Relaxed structures: Al0.9375Ga0.0625P0.75Sb0.25/AlP on Al0.9375Ga0.0625P0.75Sb0.25(110)

Each layer is strained to the substrate's lattice, and an alloy is one quasirandom cell.

Bulk Al0.9375Ga0.0625P0.75Sb0.25, strained in its (110) plane (15 Al, 1 Ga, 12 P and 4 Sb atoms), relaxed in r2SCAN+rVV10:
32
Lattice="7.9719 0 0 0 11.274 0 0 0 7.9569" pbc="T T T"
Al 0.021 0.032 1.002
P 1.923 4.187 1.016
P 6.068 4.193 1.039
Al 3.991 5.382 0.994
Al 0.02 5.674 1.017
P 1.924 9.91 1.016
P 6.047 9.906 1.013
Al 3.966 11.135 1.12
Al 6 2.658 2.858
P 0.019 1.369 2.961
P 3.957 1.368 2.954
Al 1.951 2.773 2.97
P 0.03 7.085 2.959
Sb 3.971 7.086 2.954
Al 6.148 8.546 2.983
Al 1.838 8.578 2.964
Al 3.988 11.167 4.831
P 1.872 4.174 4.947
P 6.051 9.911 4.949
Al 0.003 0.061 4.963
Sb 6.035 4.201 4.952
Al 3.801 5.498 4.977
Al 0.12 5.799 4.959
P 1.928 9.913 4.951
P 0.031 1.361 6.984
Sb 3.971 1.383 6.973
Ga 1.844 2.88 6.968
P 0.029 7.095 6.989
Sb 3.973 7.089 6.994
Al 1.861 8.605 6.982
Al 6.126 8.573 6.958
Al 6.155 2.79 7.112

Bulk AlP, strained in its (110) plane (AlP), relaxed in r2SCAN+rVV10:
{"group": "Imm2", "cell": {"a": 3.796, "b": 3.986, "c": 5.637}, "sites": [["Al", "2a", 0, 0, 0.253], ["P", "2b", 0, 0.5, 0.497]]}

A superlattice of the two layers (62 Al, 2 Ga, 56 P and 8 Sb atoms), relaxed in r2SCAN:
128
Lattice="7.9719 0 0 0 11.274 0 0 0 31.0985" pbc="T T T"
Al 3.986 5.497 0.855
Al 0.007 -0.001 0.969
P 1.972 4.188 1.021
P 6.001 4.185 0.961
Al 0.004 5.609 1.037
P 1.972 9.915 0.965
P 5.997 9.908 1.015
Al 3.974 11.255 0.988
Al 5.986 2.669 2.804
P 0.02 1.374 2.917
P 3.954 1.376 2.908
P 0.033 7.104 2.935
Sb 3.969 7.105 2.895
Al 1.849 8.613 2.939
Al 1.967 2.786 2.965
Al 6.136 8.567 2.986
Al 3.988 11.173 4.785
Al 0.001 0.087 4.934
P 1.867 4.189 4.93
Sb 6.044 4.215 4.9
Al 3.803 5.503 4.916
Al 0.123 5.824 4.934
P 1.923 9.933 4.928
P 6.054 9.93 4.939
Sb 3.973 1.4 6.923
Ga 1.846 2.897 6.946
Sb 3.974 7.096 6.942
Al 6.126 8.587 6.934
P 0.029 1.382 6.957
P 0.029 7.112 6.963
Al 1.862 8.618 6.951
Al 6.154 2.813 7.072
Al 0.02 0.046 8.927
P 1.925 4.209 8.942
Al 3.99 5.409 8.921
Al 0.019 5.69 8.938
P 1.928 9.927 8.938
P 6.045 9.922 8.936
P 6.064 4.213 8.961
Al 3.967 11.157 9.032
Al 6 2.681 10.784
P 0.019 1.392 10.88
P 3.958 1.39 10.864
Al 1.954 2.791 10.885
P 0.029 7.104 10.872
Sb 3.973 7.095 10.906
Al 1.841 8.594 10.886
Al 6.147 8.563 10.9
Al 3.988 11.189 12.739
P 6.052 9.94 12.85
Al 0.001 0.095 12.887
P 1.873 4.186 12.859
Sb 6.043 4.204 12.897
Al 3.806 5.499 12.937
Al 0.122 5.812 12.863
P 1.925 9.945 12.859
Al 6.123 8.587 14.836
P 0.031 1.375 14.931
Sb 3.969 1.388 14.891
Ga 1.858 2.904 14.885
P 0.034 7.121 14.872
Sb 3.97 7.112 14.95
Al 1.865 8.635 14.881
Al 6.142 2.806 15.077
Al 0.01 5.686 16.843
Al 0.012 0.008 16.895
P 1.943 4.245 16.862
P 6.034 4.257 16.941
P 1.945 9.873 16.913
P 6.028 9.87 16.86
Al 3.983 5.523 17.006
Al 3.977 11.137 16.995
P 3.988 1.418 18.803
P 7.969 1.42 18.8
Al 1.977 2.786 18.763
Al 5.994 2.792 18.813
P 0 7.048 18.787
P 3.989 7.045 18.83
Al 1.982 8.405 18.787
Al 5.993 8.417 18.763
P 1.998 4.226 20.674
P 5.975 4.23 20.709
Al 0 5.595 20.684
Al 3.987 5.611 20.719
P 1.998 9.864 20.681
P 5.975 9.864 20.67
Al 0.002 11.233 20.685
Al 3.985 11.252 20.701
P 0.001 1.405 22.584
P 3.986 1.41 22.604
Al 1.992 2.785 22.582
Al 5.981 2.782 22.597
P 0.001 7.046 22.583
P 3.985 7.053 22.604
Al 1.993 8.426 22.587
Al 5.98 8.426 22.581
P 1.991 4.224 24.487
P 5.981 4.226 24.49
Al 0 5.606 24.491
Al 3.986 5.601 24.486
P 1.991 9.865 24.489
P 5.981 9.865 24.488
Al 0.001 11.242 24.487
Al 3.985 11.24 24.497
P 0.001 1.402 26.391
P 3.986 1.405 26.397
Al 1.991 2.784 26.394
Al 5.981 2.781 26.384
P 0.001 7.046 26.397
P 3.985 7.052 26.366
Al 1.992 8.423 26.388
Al 5.979 8.423 26.393
P 1.994 4.231 28.297
P 5.977 4.235 28.268
Al -0.001 5.606 28.301
Al 3.986 5.611 28.251
P 1.994 9.851 28.299
P 5.977 9.853 28.307
Al 0.001 11.225 28.287
Al 3.985 11.235 28.297
Al 5.988 2.783 30.15
P 3.988 7.036 30.144
P 3.988 1.417 30.186
P 7.968 1.416 30.163
Al 1.982 2.776 30.193
P 7.969 7.037 30.222
Al 1.991 8.409 30.206
Al 5.98 8.421 30.225
